Relaxed crystal structures

Ag2GeO3 (Cmc21), relaxed in r2SCAN:
{"group": "Cmc2_1", "cell": {"a": 9.832, "b": 6.784, "c": 5.149}, "sites": [["Ag", "8b", 0.1498, 0.409, 0.97], ["Ge", "4a", 0, 0.1392, 0.4645], ["O", "8b", 0.1492, 0.2621, 0.3844], ["O", "4a", 0, 0.0984, 0.8105]]}

Ag2TiO3 (Cmc21), relaxed in r2SCAN:
{"group": "Cmc2_1", "cell": {"a": 9.802, "b": 6.625, "c": 5.439}, "sites": [["Ag", "8b", 0.1509, 0.4043, 0.965], ["Ti", "4a", 0, 0.1409, 0.4675], ["O", "8b", 0.1496, 0.2694, 0.3649], ["O", "4a", 0, 0.1116, 0.8125]]}

Li3VO4 (Pmn21), relaxed in HSEsol:
{"group": "Pmn2_1", "cell": {"a": 6.24, "b": 5.375, "c": 4.886}, "sites": [["Li", "4b", 0.2474, 0.3321, 0.987], ["Li", "2a", 0.5, 0.8328, 0.9866], ["V", "2a", 0, 0.8303, -0.0039], ["O", "4b", 0.2237, 0.6809, 0.8868], ["O", "2a", 0, 0.1298, 0.8884], ["O", "2a", 0.5, 0.1727, 0.8418]]}

Ag5GeVO7 (P21), relaxed in r2SCAN:
{"group": "P2_1", "cell": {"a": 6.086, "b": 5.345, "c": 12.81, "beta": 101.55}, "sites": [["Ag", "2a", 0.4471, 0.9442, 0.9199], ["Ag", "2a", 0.7527, 0.9435, 0.7791], ["Ag", "2a", 0.6004, 1.0031, 0.4775], ["Ag", "2a", 0.1559, 1.0117, 0.346], ["Ag", "2a", 0.5041, 0.99, 0.2231], ["Ge", "2a", 0.9501, -0.0467, 0.0659], ["V", "2a", 0.1764, 0.031, 0.6369], ["O", "2a", 0.0106, 0.7856, 0.9523], ["O", "2a", 0.3381, 0.9008, 0.7498], ["O", "2a", 0.8987, 0.9466, 0.6276], ["O", "2a", 0.272, 0.9252, 0.5265], ["O", "2a", 0.7969, 0.8521, 0.3554], ["O", "2a", 0.1444, 0.8579, 0.1772], ["O", "2a", 0.6713, 0.9042, 0.0732]]}

Li2AgVO4 (Pmn21), relaxed in HSEsol:
{"group": "Pmn2_1", "cell": {"a": 6.718, "b": 5.333, "c": 5.19}, "sites": [["Li", "4b", 0.2492, 0.3287, 0.995], ["Ag", "2a", 0.5, 0.8097, 1.0019], ["V", "2a", 0, 0.8119, -0.0006], ["O", "4b", 0.2023, 0.6708, 0.8682], ["O", "2a", 0, 0.1267, 0.9371], ["O", "2a", 0.5, 0.234, 0.8216]]}

Ag4GaVO6 (Pmn21), relaxed in r2SCAN:
{"group": "Pmn2_1", "cell": {"a": 9.809, "b": 6.729, "c": 5.271}, "sites": [["Ag", "4b", 0.1503, 0.147, 0.975], ["Ag", "4b", 0.1505, 0.3354, 0.4863], ["Ga", "2a", 0, 0.8958, 0.4652], ["V", "2a", 0, 0.6149, 0.9734], ["O", "4b", 0.1554, 0.023, 0.3803], ["O", "4b", 0.1426, 0.4886, 0.8817], ["O", "2a", 0, 0.8439, 0.8179], ["O", "2a", 0, 0.6434, 0.3064]]}

Ag2SiO3 (Aem2), relaxed in r2SCAN:
{"group": "Aem2", "cell": {"a": 6.524, "b": 10.398, "c": 4.942}, "sites": [["Ag", "8d", 0.3571, 0.3931, 0.955], ["Si", "4c", 0.1478, 0.25, 0.4673], ["O", "8d", 0.2762, 0.3795, 0.4198], ["O", "4c", 0.0631, 0.25, 0.783]]}

Ag3VO4 (Pmn21), relaxed in r2SCAN:
{"group": "Pmn2_1", "cell": {"a": 6.895, "b": 6.226, "c": 5.586}, "sites": [["Ag", "4b", 0.2158, 0.3012, 0.985], ["Ag", "2a", 0.5, 0.8088, 0.9527], ["V", "2a", 0, 0.7999, -0.0154], ["O", "4b", 0.2051, 0.6604, 0.8919], ["O", "2a", 0, 0.0499, 0.85], ["O", "2a", 0.5, 0.1731, 0.7909]]}

Na2TiO3 (Pca21), relaxed in r2SCAN:
{"group": "Pca2_1", "cell": {"a": 6.381, "b": 10.132, "c": 5.769}, "sites": [["Na", "4a", 0.0789, 0.086, 0], ["Na", "4a", 0.2514, 0.4828, 0.21], ["Ti", "4a", 0.0968, 0.7569, -0.0091], ["O", "4a", -0.0046, 0.4088, 0.453], ["O", "4a", 0.0802, 0.1193, 0.4055], ["O", "4a", 0.1625, 0.7759, 0.3077]]}

Ag2GeO3 (Aem2), relaxed in r2SCAN:
{"group": "Aem2", "cell": {"a": 6.673, "b": 10.527, "c": 5.159}, "sites": [["Ag", "8d", 0.3677, 0.3892, 0.955], ["Ge", "4c", 0.1519, 0.25, 0.462], ["O", "8d", 0.2833, 0.3886, 0.4005], ["O", "4c", 0.0879, 0.25, 0.8031]]}

Ag4AlVO6 (Pmn21), relaxed in r2SCAN:
{"group": "Pmn2_1", "cell": {"a": 9.73, "b": 6.728, "c": 5.265}, "sites": [["Ag", "4b", 0.1512, 0.1421, 0.975], ["Ag", "4b", 0.153, 0.3273, 0.4932], ["Al", "2a", 0, 0.8944, 0.4544], ["V", "2a", 0, 0.6174, 0.9608], ["O", "4b", 0.1494, 0.0199, 0.3756], ["O", "4b", 0.1439, 0.4877, 0.8779], ["O", "2a", 0, 0.839, 0.7885], ["O", "2a", 0, 0.6599, 0.2897]]}
